Relaxed surfaces of Mn2As2LaNdTe2 (P3m1)

Miller indices refer to the conventional cell with roughly a = 4.3 Å, c = 14.3 Å. A slab's termination, or an adsorbate's site, needn't be the most stable one. Unless it was free, the lattice is the bulk crystal's, which may come from another functional.

A (0001) slab (2 As, 1 La, 2 Mn, 1 Nd and 2 Te atoms), relaxed in r2SCAN+rVV10 with the first 4 atoms held:
8
Lattice="4.3589 0 0 -2.1795 3.7749 0 0 0 26.3682" pbc="T T F"
As 2.179 1.258 11.468
Mn 0 2.517 12.243
Mn 2.179 1.258 13.977
As 0 2.517 14.757
Te 0 2.517 7.818
Nd 0 0 9.517
La 0 0 16.793
Te 2.179 1.258 18.554

A (10-14) slab (10 As, 5 La, 10 Mn, 5 Nd and 10 Te atoms), relaxed in r2SCAN+rVV10 with the first 16 atoms held:
40
Lattice="4.3589 0 0 0 20.5592 0 0 0 28.247" pbc="T T F"
Te 2.179 4.952 12.342
As 2.179 15.205 12.314
Mn 0 13.751 12.594
Nd 0 7.034 12.741
La 0 17.501 12.944
Mn 0 10.726 13.029
As 2.179 9.276 13.314
Te 2.179 19.626 13.39
Te 0 2.179 14.904
As 0 12.433 14.876
Mn 2.179 10.978 15.156
Nd 2.179 4.261 15.303
La 2.179 14.728 15.506
Mn 2.179 7.953 15.59
As 0 6.504 15.876
Te 0 16.853 15.952
Te 2.179 5.269 7.642
As 2.179 14.552 8.264
Mn 0 15.67 8.42
Te 0 1.355 9.29
La 0 4.449 9.525
Te 0 7.864 9.767
As 0 17.742 9.876
Mn 2.179 16.379 10.011
La 2.179 19.96 10.23
Nd 2.179 9.954 10.425
Mn 2.179 13.456 10.486
As 0 12.002 10.792
As 2.179 9.694 17.394
Mn 0 8.24 17.694
Nd 0 1.799 17.927
La 0 11.756 17.894
Te 2.179 20.265 18.051
Mn 0 5.317 18.183
As 2.179 3.953 18.326
Te 2.179 13.925 18.538
Nd 2.179 17.284 18.754
Mn 2.179 6.045 19.755
As 0 7.16 19.921
Te 0 16.801 20.675
